Relaxed point defects in HgAs2HF13 (P21/c)

Each is one defect in a periodic cell, named by the atoms that it adds and removes. Nearby atoms may have rearranged, and its site needn't be the most stable one. Unless it was free, the lattice is the bulk crystal's, which may come from another functional.

Se in place of one As atom (As7F52H4Hg4Se, charge +1), loosely relaxed in r2SCAN:
68
Lattice="0 -9.4461 0 -9.5144 0 -0.0188 2.3887 0 -10.356" pbc="T T T"
F -6.943 -7.066 -10.067
Hg -0.196 -3.125 -9.988
F -0.226 -0.794 -9.774
F 1.186 -5.034 -9.696
F -2.484 -2.543 -9.703
F -3.635 -4.721 -9.6
H -0.898 -0.36 -9.249
F 0.453 -7.274 -8.906
As 1.813 -6.297 -8.597
F -4.64 -2.714 -8.555
F -2.294 -9.239 -8.489
F -3.715 -7.177 -8.451
F -6.206 -5.389 -8.518
As -3.166 -3.539 -8.389
F -1.587 -4.324 -8.324
F -7.116 -0.897 -8.306
F 0.911 -2.85 -7.908
F -6.947 -7.547 -7.617
F -4.462 -9.191 -7.274
As -3.008 -8.243 -7.244
F 1.143 -5.523 -7.24
F -2.549 -2.369 -7.227
F -1.624 -7.269 -7.13
F -3.735 -4.547 -7.098
F 0.249 -0.671 -7.017
As -7.783 -1.634 -6.926
F -6.48 -2.688 -6.639
H -5.175 -5.052 -6.241
F -2.392 -9.298 -5.97
F -3.785 -7.266 -5.972
F -7.095 -0.423 -5.854
F -5.825 -5.426 -5.659
F 0.916 -2.368 -5.473
Hg -5.982 -7.812 -5.376
Hg -1.241 -1.669 -5.204
F -8.111 -7.002 -4.809
F -1.354 -4.031 -4.79
F 0.014 -9.051 -4.436
H -2.087 -4.414 -4.316
F -3.353 -2.199 -4.349
F -4.726 -0.141 -4.224
F -0.659 -6.828 -3.512
F -3.474 -4.952 -3.457
F -7.289 -8.738 -3.37
As 0.703 -7.839 -3.377
F -4.979 -6.961 -3.318
F -2.496 -0.259 -3.189
F -8.109 -3.76 -3.077
As -3.965 -1.163 -3.02
F -5.357 -2.139 -2.921
F -0.187 -1.934 -2.825
F -7.998 -6.608 -2.365
As -4.197 -5.886 -2.173
F -5.6 -4.888 -2.168
F -2.856 -6.922 -2.053
F 0.165 -8.658 -1.978
F -0.741 -4.127 -1.987
F -3.12 -2.214 -1.872
Se -8.936 -3.057 -1.784
F -4.512 -0.133 -1.722
F -7.691 -1.953 -1.497
H -5.933 -9.226 -0.967
F -3.47 -4.827 -0.952
F -4.962 -6.819 -0.838
F -8.237 -4.16 -0.676
F -6.7 -8.978 -0.452
F -0.309 -2.346 -0.449
Hg -7.158 -6.645 -0.165

Se in place of one As atom (As7F52H4Hg4Se, charge -1), loosely relaxed in r2SCAN:
68
Lattice="0 -9.4461 0 -9.5144 0 -0.0188 2.3887 0 -10.356" pbc="T T T"
F -0.415 -0.608 -10.104
F -6.849 -7.193 -9.911
F 1.374 -5.084 -9.74
H -1.08 -0.373 -9.473
F -1.867 -2.851 -9.441
F -3.265 -4.894 -9.311
F 0.515 -7.198 -8.742
As 1.928 -6.255 -8.564
F -3.864 -7.428 -8.516
F -6.042 -5.424 -8.481
F -4.087 -2.743 -8.457
F -2.489 -0.062 -8.52
F -7.318 -0.577 -8.417
F 0.882 -2.683 -8.191
As -2.73 -3.724 -8.124
F -1.319 -4.659 -7.87
F -6.905 -7.474 -7.466
As -3.124 -8.441 -7.296
F -1.709 -7.495 -7.299
F -4.589 -9.357 -7.205
F 1.318 -5.356 -7.25
F -6.387 -2.5 -7.115
As -7.817 -1.57 -7.125
F -2.134 -2.525 -6.99
F 0.164 -0.672 -6.982
F -3.58 -4.562 -6.843
H -4.994 -5.064 -6.094
F -2.458 -9.442 -6.004
F -3.809 -7.368 -6.046
F -7.131 -0.43 -5.942
F 1.095 -2.513 -5.741
F -5.713 -5.411 -5.572
Hg -6.039 -7.795 -5.317
Hg -1.053 -1.6 -4.988
F -8.18 -6.888 -4.906
F -0.187 -8.821 -4.628
F -1.258 -3.731 -4.482
F -4.642 -9.425 -4.366
F -3.492 -2.173 -4.417
F -0.8 -6.593 -3.746
F -5.775 -1.982 -3.562
As 0.514 -7.651 -3.502
F -7.539 -8.655 -3.439
H -1.418 -3.872 -3.412
F -3.671 -5.102 -3.307
F -5.112 -7.102 -3.153
F -7.655 -3.759 -3.193
As -4.292 -1.238 -3.172
F 0.303 -1.721 -3.04
F -2.754 -0.492 -2.861
F -8.205 -6.496 -2.458
F -0.181 -8.461 -2.173
F -1.427 -3.909 -2.206
F -2.86 -7.126 -2.076
As -4.204 -6.085 -2.012
F -3.951 -2.459 -1.958
F -5.663 -5.121 -1.854
Se -8.647 -3.092 -1.899
F -5.04 -0.251 -1.929
F -7.38 -2.044 -1.391
H -6.404 -9.131 -1.175
F -3.459 -5.08 -0.785
F -4.875 -7.094 -0.698
F -7.081 -8.737 -0.627
F -7.922 -4.364 -0.583
F -0.232 -2.153 -0.396
Hg -7.109 -6.393 -0.213
Hg -2.245 -2.987 -0.22

Se in place of one As atom (As7F52H4Hg4Se, atomic moments summing to 0.9 μB), loosely relaxed in r2SCAN:
68
Lattice="0 -9.4461 0 -9.5144 0 -0.0188 2.3887 0 -10.356" pbc="T T T"
Hg -0.066 -3.081 -10.057
F -6.944 -7.236 -9.993
F -0.214 -0.665 -9.807
F 1.157 -5.211 -9.697
F -2.314 -2.508 -9.643
F -3.513 -4.665 -9.548
H -0.887 -0.262 -9.272
F 0.447 -7.423 -8.804
As 1.802 -6.411 -8.587
F -2.339 -9.209 -8.51
F -6.206 -5.493 -8.517
F -4.476 -2.637 -8.511
F -3.771 -7.167 -8.428
F -1.465 -4.307 -8.279
As -3.022 -3.498 -8.334
F -7.133 -0.898 -8.281
F 0.971 -2.912 -7.895
F -6.941 -7.616 -7.548
F -4.481 -9.187 -7.241
As -3.03 -8.233 -7.244
F 1.155 -5.602 -7.234
F -2.405 -2.349 -7.16
F -1.653 -7.24 -7.149
F -3.642 -4.508 -7.06
F 0.243 -0.759 -6.986
As -7.76 -1.688 -6.911
F -6.403 -2.69 -6.668
H -5.119 -5.035 -6.237
F -2.371 -9.293 -6.002
F -3.782 -7.263 -5.949
F -7.097 -0.464 -5.833
F -5.776 -5.403 -5.659
F 0.991 -2.461 -5.475
Hg -5.994 -7.806 -5.363
Hg -1.177 -1.647 -5.08
F -1.399 -4.047 -4.856
F -8.116 -6.986 -4.829
F 0.005 -9.012 -4.505
F -3.375 -2.154 -4.375
H -2.053 -4.42 -4.273
F -4.743 -0.098 -4.31
F -0.685 -6.822 -3.561
F -7.319 -8.742 -3.392
As 0.683 -7.824 -3.401
F -3.469 -4.939 -3.433
F -4.967 -6.945 -3.31
F -8.147 -3.868 -3.182
F -2.577 -0.208 -3.174
F -5.445 -2.094 -3.055
As -4.041 -1.132 -3.068
F -0.278 -1.949 -2.924
F -8.024 -6.62 -2.395
F -5.614 -4.871 -2.182
As -4.204 -5.863 -2.149
F 0.108 -8.657 -2.031
F -2.86 -6.896 -2.015
F -0.875 -4.274 -2.036
F -3.26 -2.178 -1.897
Se -8.967 -3.167 -1.828
F -4.655 -0.1 -1.8
F -7.654 -2.023 -1.52
H -6.1 -9.093 -1.005
F -3.519 -4.803 -0.918
F -4.985 -6.8 -0.836
F -8.192 -4.395 -0.684
F -6.829 -8.793 -0.472
F -0.437 -2.395 -0.299
Hg -7.198 -6.444 -0.157
